Relaxed structures from a DFT study of the aqueous cleavage of the Si-O bond of Si(OSiH3)(CH3)2-OSiH3 (a cluster model of a low-k organosilicate) by water; 3 further explicit waters

They can include metastable forms and fragments. Learned potentials proposed many of the starting structures.

The reactants' complex (2 C, 20 H, 6 O and 3 Si atoms, singlet), relaxed in B3LYP-D4 in a continuum of water:
31
pbc="F F F"
C 2.759 -0.453 -0.739
Si 1.13 -1.201 -0.302
C 1.02 -3.035 -0.521
O -0.036 -0.455 -1.223
Si -1.619 -0.657 -1.655
O 0.794 -0.814 1.28
Si 0.007 -1.424 2.6
O -2.103 3.225 -0.98
O 0.715 2.096 1.449
O 0.535 2.454 -1.315
O -2.048 2.01 1.496
H 2.758 0.632 -0.55
H 3.562 -0.907 -0.136
H 2.99 -0.62 -1.803
H 0.025 -3.414 -0.237
H 1.773 -3.543 0.104
H 1.203 -3.311 -1.572
H -1.946 0.38 -2.658
H -2.492 -0.502 -0.466
H -1.817 -2.006 -2.237
H -1.423 -1.654 2.279
H 0.123 -0.424 3.685
H 0.63 -2.703 3.017
H -2.707 2.751 -1.571
H -2.195 2.776 -0.103
H 0.752 2.315 0.487
H 0.908 1.14 1.477
H -0.401 2.767 -1.295
H 0.459 1.494 -1.464
H -2.296 1.078 1.397
H -1.06 2.006 1.556

The products' complex (2 C, 20 H, 6 O and 3 Si atoms, singlet), relaxed in B3LYP-D4 in a continuum of water:
31
pbc="F F F"
C 2.587 -1.058 -0.385
Si 0.882 -0.766 -1.053
C 0.651 -1.291 -2.809
O 0.526 0.859 -0.927
Si 1.137 2.306 -0.419
O -0.588 -0.411 2.252
Si 0.64 -0.011 3.289
O -2.376 1.11 -1.149
O -0.253 -1.58 -0.155
O -2.417 1.365 1.567
O -2.794 -1.636 -1.222
H 2.837 -2.129 -0.444
H 3.339 -0.497 -0.964
H 2.667 -0.746 0.669
H -0.369 -1.058 -3.156
H 0.811 -2.377 -2.916
H 1.367 -0.772 -3.465
H 1.162 3.242 -1.569
H 0.257 2.854 0.639
H 2.509 2.13 0.111
H 1.432 -1.245 3.496
H 0.103 0.476 4.584
H 1.509 1.043 2.706
H -2.653 0.167 -1.229
H -1.405 1.072 -1.234
H -0.385 -1.247 0.769
H -1.902 -1.731 -0.809
H -2.441 1.333 0.574
H -2.139 2.269 1.784
H -1.275 0.286 2.019
H -3.418 -1.957 -0.554

An intermediate (2 C, 20 H, 6 O and 3 Si atoms, singlet), relaxed in B3LYP-D4 in a continuum of water:
31
pbc="F F F"
C 0.238 -2.336 -0.871
Si -0.552 -0.664 -0.53
C -1.091 0.465 -1.928
O -2.191 -1.325 -0.255
Si -3.239 -2.346 -0.949
O 1.024 0.205 -0.321
Si 2.555 -0.199 0.069
O 0.683 0.937 2.925
O 1.429 3.378 2.112
O -0.802 -0.121 1.187
O 0.853 2.909 -0.495
H 0.455 -2.844 0.084
H -0.432 -2.999 -1.441
H 1.184 -2.255 -1.429
H -0.246 0.798 -2.549
H -1.568 1.365 -1.503
H -1.838 -0.023 -2.572
H -3.033 -3.75 -0.494
H -4.631 -1.958 -0.596
H -3.13 -2.346 -2.436
H 3.284 -0.791 -1.086
H 3.282 1.029 0.486
H 2.611 -1.177 1.188
H 1.455 0.413 3.19
H 1.03 1.835 2.661
H 2.381 3.552 2.169
H 1.238 3.286 1.142
H -0.136 0.313 1.855
H -1.625 -0.416 1.61
H 0.861 1.916 -0.478
H -0.051 3.149 -0.745

An intermediate (2 C, 20 H, 6 O and 3 Si atoms, singlet), relaxed in B3LYP-D4 in a continuum of water:
31
pbc="F F F"
C -1.136 -2.079 0.774
Si -0.262 -0.54 0.143
C 1.57 -0.654 -0.287
O -0.707 -0.701 -1.621
Si -2.086 -1.118 -2.384
O 0.207 0.072 1.863
Si 0.534 -0.611 3.298
O 1.454 2.465 1.246
O -1.243 0.907 0.115
O 0.089 2.762 -0.942
O 0.683 1.253 -2.931
H -0.465 -2.662 1.426
H -1.472 -2.752 -0.029
H -2.015 -1.801 1.378
H 1.984 0.349 -0.475
H 2.138 -1.084 0.551
H 1.746 -1.261 -1.188
H -3.297 -0.873 -1.554
H -2.217 -0.33 -3.639
H -2.086 -2.561 -2.755
H 1.171 0.396 4.191
H 1.471 -1.766 3.18
H -0.691 -1.111 3.983
H 2.408 2.303 1.191
H 1.059 1.601 1.54
H -0.595 2.063 -0.575
H -1.328 1.243 1.022
H 0.777 2.756 -0.189
H 0.472 2.283 -1.765
H 0.225 0.462 -2.536
H 1.611 0.99 -3.033
